Relaxed surfaces of YTiNb2S6 (P6322)

Miller indices refer to the conventional cell with roughly a = 5.8 Å, c = 13.6 Å. A slab's termination, or an adsorbate's site, needn't be the most stable one. Unless it was free, the lattice is the bulk crystal's, which may come from another functional.

A (0001) slab (8 Nb, 24 S, 4 Ti and 4 Y atoms), relaxed in r2SCAN:
40
Lattice="5.8375 0 0 0 10.1108 0 0 0 28.9675" pbc="T T F"
Y 2.897 8.429 8.008
S 1.887 0.053 9.515
S 4.879 1.675 9.526
S 1.963 3.388 9.542
S 4.838 5.047 9.523
S 1.927 6.663 9.51
S 4.927 8.455 9.496
Nb 0.011 3.367 11.047
Ti 5.797 0.03 11.083
Nb 2.944 1.708 11.057
Ti 2.958 5.026 11.06
Nb 5.805 6.719 11.058
Nb 2.919 8.426 11.078
S 1.904 0 12.597
S 4.89 1.681 12.629
S 1.953 3.397 12.615
S 4.843 5.036 12.62
S 1.967 6.699 12.589
S 4.872 8.462 12.614
Y 2.899 1.684 14.491
Y 0.02 6.739 14.477
S 3.866 6.737 16.338
S 3.913 10.091 16.348
S 0.952 1.644 16.379
S 3.885 3.406 16.354
S 1.015 5.055 16.37
S 0.966 8.452 16.352
Nb 2.951 1.664 17.91
Nb 0 3.37 17.889
Ti 2.959 5.086 17.885
Nb 5.812 6.763 17.91
Nb 2.908 8.422 17.921
Ti 5.798 10.081 17.908
S 3.878 6.73 19.441
S 0.955 8.444 19.426
S 3.918 10.102 19.445
S 0.991 1.607 19.457
S 3.829 3.4 19.472
S 1.032 5.109 19.453
Y 0.022 3.373 20.959

A (0001) slab (4 Nb, 12 S, 2 Ti and 2 Y atoms), relaxed in r2SCAN with the first 10 atoms held:
20
Lattice="5.8375 0 0 -2.9187 5.0554 0 0 0 27.0948" pbc="T T F"
Ti 0 0 11.067
Nb 2.919 1.685 11.058
Nb 0 3.37 11.076
S -0.949 1.661 12.611
S 1.955 3.403 12.611
S -1.006 5.047 12.611
Y 2.919 1.685 14.484
S 0.949 1.661 16.356
S -1.955 3.403 16.356
S 1.006 5.047 16.356
Y 0 3.37 7.922
S 1.901 0.03 9.499
S 4.861 1.631 9.499
S 1.994 3.395 9.499
Ti 0 0 17.945
Nb 2.919 1.685 17.928
Nb 0 3.37 17.922
S 0.966 1.68 19.419
S -1.946 3.379 19.419
S 0.98 5.052 19.419

A (11-20) slab (16 Nb, 48 S, 8 Ti and 8 Y atoms), relaxed in r2SCAN:
80
Lattice="10.1108 0 0 0 13.6675 0 0 0 27.9949" pbc="T T F"
S 8.309 1.178 7.739
S 1.802 12.49 7.739
S 6.732 5.694 8.493
S 3.379 7.973 8.493
S 0.061 5.225 8.64
S 10.05 8.442 8.64
Y 8.366 3.406 9.337
Y 1.745 10.261 9.337
Nb 8.532 6.795 9.688
Nb 1.579 6.873 9.688
Nb 8.472 0.104 9.776
Ti 5.055 6.834 9.778
Nb 1.639 13.563 9.776
Ti 5.055 0 10.105
S 3.329 1.581 10.528
S 6.782 12.087 10.528
S 0.033 1.623 10.669
S 6.734 1.637 10.696
S 3.377 12.03 10.696
S 10.078 12.045 10.669
S 5.028 5.223 11.448
S 5.083 8.445 11.448
S 8.464 5.229 11.547
S 1.667 5.278 11.527
S 1.647 8.438 11.547
S 8.443 8.39 11.527
Nb 6.739 6.809 12.448
Nb 3.371 6.858 12.448
Ti 0 6.834 12.482
Ti 0 0 12.597
Nb 6.725 0.009 12.59
Y 3.338 3.404 12.591
Y 6.773 10.263 12.591
Nb 3.386 13.658 12.59
S 8.451 1.521 13.549
S 1.66 12.146 13.549
S 1.647 1.548 13.564
S 5.064 1.562 13.611
S 5.047 12.105 13.611
S 8.464 12.12 13.564
S 0.008 5.271 14.384
S 3.395 5.313 14.446
S 6.702 5.286 14.431
S 3.409 8.382 14.431
S 6.715 8.355 14.446
S 10.103 8.396 14.384
Y 8.394 3.43 15.403
Nb 1.669 6.825 15.405
Ti 5.055 6.834 15.398
Nb 8.441 6.843 15.405
Y 1.717 10.238 15.403
Nb 1.684 0.024 15.547
Ti 5.055 0 15.513
Nb 8.427 13.643 15.547
S 3.409 1.604 16.448
S 6.702 12.063 16.448
S 6.723 1.556 16.468
S 10.083 1.611 16.547
S 0.028 12.056 16.547
S 3.388 12.112 16.468
S 1.678 5.197 17.299
S 5.088 5.211 17.326
S 5.023 8.457 17.326
S 8.432 8.471 17.299
S 8.385 5.253 17.467
S 1.726 8.414 17.467
Ti 0 6.834 17.889
Ti 0 0 18.217
Nb 3.417 6.73 18.219
Nb 6.694 6.938 18.219
Nb 3.477 0.039 18.307
Nb 6.634 13.629 18.307
Y 3.31 3.428 18.658
Y 6.8 10.24 18.658
S 5.116 1.609 19.355
S 4.995 12.059 19.355
S 1.676 1.14 19.502
S 8.435 12.528 19.502
S 3.253 5.656 20.256
S 6.858 8.012 20.256

A (10-13) slab (16 Nb, 48 S, 8 Ti and 8 Y atoms), relaxed in r2SCAN with the first 28 atoms held:
80
Lattice="5.8375 0 0 2.9187 20.416 0 0 0 28.3224" pbc="T T F"
S 4.832 1.847 12.222
S 7.793 17.674 12.201
Nb 2.919 19.99 12.205
Y 5.837 4.359 12.48
S 6.801 6.888 12.721
Ti 5.837 9.15 12.762
S 6.801 11.411 12.803
Y 5.837 13.941 13.044
S 1.955 0.626 13.323
S 4.832 16.452 13.302
Nb 5.837 18.726 13.319
S 3.868 5.594 13.888
Nb 2.919 7.892 13.884
S 3.925 10.189 13.904
S 7.807 15.213 14.419
Ti 2.919 17.48 14.454
S 7.807 19.747 14.49
S 1.006 4.354 15.005
Nb 5.837 6.652 15.025
S 6.787 8.95 15.021
S 4.874 13.918 15.585
Nb 5.837 16.234 15.589
S 4.832 18.508 15.607
Y 2.919 0.603 15.864
S 3.882 3.133 16.105
Ti 2.919 5.394 16.146
S 3.882 7.656 16.187
Y 2.919 10.185 16.428
S 4.843 2.805 7.55
S 4.985 7.104 7.617
Ti 5.625 4.979 8.132
S 6.831 12.346 8.079
S 2.041 5.452 8.238
S 6.696 16.663 8.174
Nb 5.99 14.504 8.665
S 3.714 14.934 8.717
S 1.911 1.11 8.759
Nb 2.849 3.281 8.962
Y 3.029 7.959 9.135
S 3.923 10.64 9.254
Ti 2.943 12.791 9.542
Y 2.812 17.62 9.727
Nb 5.792 2.18 9.882
S 7.778 20.218 9.873
S 4.67 4.524 10.156
S 6.828 9.379 10.442
Nb 5.916 11.729 10.44
S 7.008 14.048 10.707
Ti 2.914 0.809 11.035
S 4.858 18.949 11.005
S 1.914 3.06 11.166
S 3.927 8.119 11.603
Nb 2.927 10.426 11.608
S 3.932 12.703 11.671
S 1.979 12.737 16.609
Nb 2.956 14.994 16.716
S 7.804 17.309 16.728
S 0.998 1.827 17.231
Nb 5.85 4.109 17.295
S 1.016 6.429 17.295
S 5.046 11.398 17.448
Ti 5.911 13.73 17.815
S 4.918 15.994 17.921
S 4.085 0.487 18.2
Nb 2.978 2.784 18.471
S 3.862 5.14 18.46
Nb 3.246 12.55 18.744
S 7.896 14.736 19.064
S 2.171 10.406 19.194
Y 2.875 17.394 19.183
Ti 5.858 1.703 19.371
Y 5.786 6.43 19.622
Nb 5.7 10.807 19.617
S 0.996 3.885 19.664
Nb 3.038 0.045 20.236
S 5.139 13.07 20.217
S 3.666 20.04 20.324
S 5.08 8.782 20.605
S 6.622 18.242 20.601
S 3.912 2.197 20.827

A (11-22) slab (16 Nb, 48 S, 8 Ti and 8 Y atoms), relaxed in r2SCAN with the first 30 atoms held:
80
Lattice="10.1108 0 0 0 14.8619 0 0 0 28.4457" pbc="T T F"
S 10.103 9.607 11.857
S 0.008 1.82 12.691
S 3.395 1.798 12.743
S 6.708 1.803 12.73
Y 6.741 7.134 12.881
Y 8.426 14.565 12.881
S 3.395 12.47 13.018
S 6.708 12.464 13.031
S 0.008 12.448 13.07
S 3.403 4.644 13.943
S 10.103 4.66 13.904
S 6.716 4.638 13.956
Nb 1.685 2.837 14.219
Ti 5.055 2.845 14.223
Nb 8.426 2.853 14.226
Ti 0 10.276 14.223
Nb 3.37 10.268 14.219
Nb 6.741 10.284 14.226
S 1.661 8.483 14.489
S 5.047 8.461 14.541
S 8.458 8.478 14.502
S 1.652 0.657 15.415
S 5.063 0.674 15.375
S 8.45 0.652 15.427
Y 1.685 5.987 15.565
Y 3.37 13.418 15.565
S 1.652 11.318 15.715
S 8.45 11.323 15.703
S 5.063 11.301 15.755
S 5.047 3.514 16.588
S 3.521 14.382 7.55
S 5.005 10.715 9.032
S 8.39 10.828 8.991
S 1.747 10.742 9.053
Nb 3.487 12.64 9.052
Ti 0.035 12.406 9.248
Nb 6.556 12.48 9.234
Y 3.335 0.973 9.97
S 1.627 2.988 10.038
S 5.084 2.956 10.014
S 8.433 13.751 10.288
Y 1.71 8.297 10.443
S 1.662 13.692 10.438
S 5.03 13.718 10.618
S 8.418 5.375 10.883
S 5.034 5.845 11.334
S 1.695 5.875 11.319
Nb 1.689 11.444 11.531
Ti 5.073 11.426 11.538
Nb 8.416 11.451 11.472
Ti 0.135 4.019 11.645
Nb 3.362 4.001 11.55
Nb 6.625 3.987 11.618
S 3.435 9.62 11.812
S 6.745 9.626 11.796
S 8.491 3.501 16.633
S 1.69 3.495 16.65
Nb 1.569 9.135 16.827
Ti 5.19 9.102 16.801
Ti 0.018 1.695 16.907
Nb 6.744 1.677 16.915
Nb 8.418 9.12 16.895
Nb 3.36 1.67 16.974
S 6.751 7.246 17.127
S 10.09 7.276 17.112
S 3.363 7.746 17.563
S 10.085 14.265 17.828
Y 6.765 4.824 18.003
S 6.717 14.291 18.008
S 3.378 14.232 18.157
S 6.683 10.134 18.408
S 0.028 10.166 18.431
Y 8.39 12.149 18.476
Nb 1.501 0.641 19.212
Ti 5.09 0.716 19.197
Nb 8.542 0.481 19.393
S 6.802 2.38 19.393
S 10.061 2.406 19.414
S 3.334 2.293 19.455
S 8.576 13.602 20.896

A (10-13) slab (32 Nb, 96 S, 16 Ti and 16 Y atoms), relaxed in r2SCAN:
160
Lattice="5.8375 0 0 0 40.8321 0 0 0 28.9083" pbc="T T F"
S 4.891 2.924 7.545
S 5.077 7.156 7.591
S 1.041 12.413 8.137
Ti 5.682 5.053 8.207
S 2.113 5.512 8.226
S 0.861 16.661 8.152
S 3.808 32.828 8.196
S 3.624 37.113 8.209
S 5.015 26.222 8.362
S 1.947 1.219 8.658
S 3.739 14.925 8.726
S 5.085 21.908 8.66
S 0.65 35.364 8.694
Nb 0.193 14.53 8.79
Nb 2.94 34.97 8.784
Nb 2.911 3.369 8.988
Y 3.107 7.998 9.075
S 3.985 10.708 9.217
Nb 5.608 24.17 9.32
Y 5.675 28.605 9.303
S 0.886 31.162 9.31
Ti 2.973 12.83 9.63
Y 5.703 38.028 9.629
Y 2.854 17.504 9.68
S 2.091 24.534 9.705
Ti 5.734 33.316 9.691
S 4.874 40.654 9.721
Nb 5.827 2.225 9.838
S 2.032 20.181 9.766
Nb 3.179 22.384 10.125
S 4.768 4.559 10.25
S 1.061 9.383 10.36
Nb 0.134 11.742 10.461
S 3.747 29.875 10.474
Nb 2.865 32.234 10.531
Ti 2.92 0.802 10.897
S 1.163 14.064 10.859
S 4.915 18.87 10.89
S 3.932 34.551 10.852
S 1.944 39.333 10.877
Ti 0.046 21.176 10.994
S 1.931 3.073 11.157
S 3.995 8.072 11.546
Nb 3.012 10.403 11.548
S 4.93 23.537 11.475
S 0.881 28.564 11.637
S 4.003 12.692 11.732
Nb 5.739 30.894 11.663
S 0.913 33.189 11.817
Nb 5.828 40.383 12.044
S 4.806 1.811 12.106
Nb 2.935 19.872 12.101
S 4.892 38.047 12.125
S 2.002 17.527 12.155
S 1.935 22.141 12.256
Y 2.692 24.782 12.454
Y 0.054 4.259 12.696
S 1.038 6.816 12.712
Ti 0.111 9.101 12.653
S 3.737 27.306 12.692
S 1.07 11.345 12.76
Ti 2.791 29.588 12.776
S 3.775 31.825 12.852
S 1.939 0.597 13.134
Nb 0.017 18.606 13.234
S 4.882 20.898 13.173
Nb 2.916 39.131 13.216
Y 0.036 13.802 13.34
Y 2.905 34.339 13.31
S 4.856 16.328 13.363
S 1.927 36.863 13.351
S 4.046 10.145 13.789
Nb 2.999 7.86 13.86
S 0.797 26.01 13.882
Nb 5.688 28.301 13.903
S 0.867 30.598 13.949
S 3.948 5.585 13.971
S 4.895 40.192 14.343
S 1.978 19.653 14.399
Ti 0.026 37.959 14.436
Ti 2.945 17.417 14.473
S 4.896 35.723 14.51
S 1.976 15.184 14.565
S 1.029 8.959 14.937
Nb 0.08 6.684 15.048
S 3.786 24.778 14.96
Nb 2.77 27.075 15.005
S 3.716 29.366 15.026
S 1.127 4.399 15.119
S 1.937 39.048 15.546
Y 2.955 0.742 15.569
S 4.845 18.513 15.557
Y 5.823 21.037 15.599
Nb 5.834 16.245 15.693
S 1.963 34.478 15.735
Nb 2.936 36.77 15.675
S 4.858 13.947 15.774
S 3.989 3.199 16.148
S 0.856 23.551 16.056
Ti 5.709 25.788 16.132
S 3.957 7.728 16.196
Y 2.973 10.285 16.212
S 0.818 28.07 16.217
Ti 3.03 5.443 16.256
Y 5.61 30.594 16.454
S 4.854 33.235 16.653
S 1.887 12.733 16.803
S 1.973 17.329 16.784
Nb 0.016 35.504 16.808
S 4.921 37.849 16.754
Nb 2.909 14.993 16.864
S 3.832 22.187 17.092
S 1.085 1.852 17.176
Nb 2.82 24.482 17.245
S 3.8 26.812 17.272
Nb 0.093 4.141 17.361
S 1.076 6.472 17.363
S 2.011 31.839 17.434
S 4.85 11.471 17.751
Ti 2.965 34.2 17.914
S 4.081 0.48 18.05
Ti 0.001 13.742 18.011
S 4.863 16.043 18.032
S 1.996 36.506 18.018
S 1.013 20.825 18.057
Nb 3.053 2.802 18.447
Nb 5.784 23.142 18.378
S 0.829 25.5 18.434
S 3.98 5.16 18.548
S 1.849 9.985 18.659
Nb 0.261 32.992 18.783
Nb 2.908 12.319 19.07
S 4.951 35.195 19.142
S 1.955 14.722 19.187
Ti 2.815 22.06 19.217
S 5.01 30.841 19.203
Y 5.773 37.872 19.228
Ti 0.054 1.714 19.278
Y 2.784 17.348 19.279
S 3.805 24.213 19.598
Y 2.756 26.771 19.605
Nb 2.69 31.206 19.588
S 1.066 3.836 19.691
Y 0.188 6.546 19.834
Nb 5.83 11.175 19.921
Nb 3.111 0.014 20.119
Nb 0.021 20.406 20.125
S 4.866 13.325 20.25
S 3.569 20.012 20.215
S 2.166 33.468 20.248
S 0.82 40.451 20.182
S 2.096 29.154 20.546
S 5.032 9.032 20.682
Ti 2.763 9.491 20.701
S 0.706 18.263 20.699
S 0.889 22.548 20.712
S 3.96 2.131 20.771
S 3.78 38.715 20.756
S 2.158 7.387 21.317
S 1.972 11.62 21.363
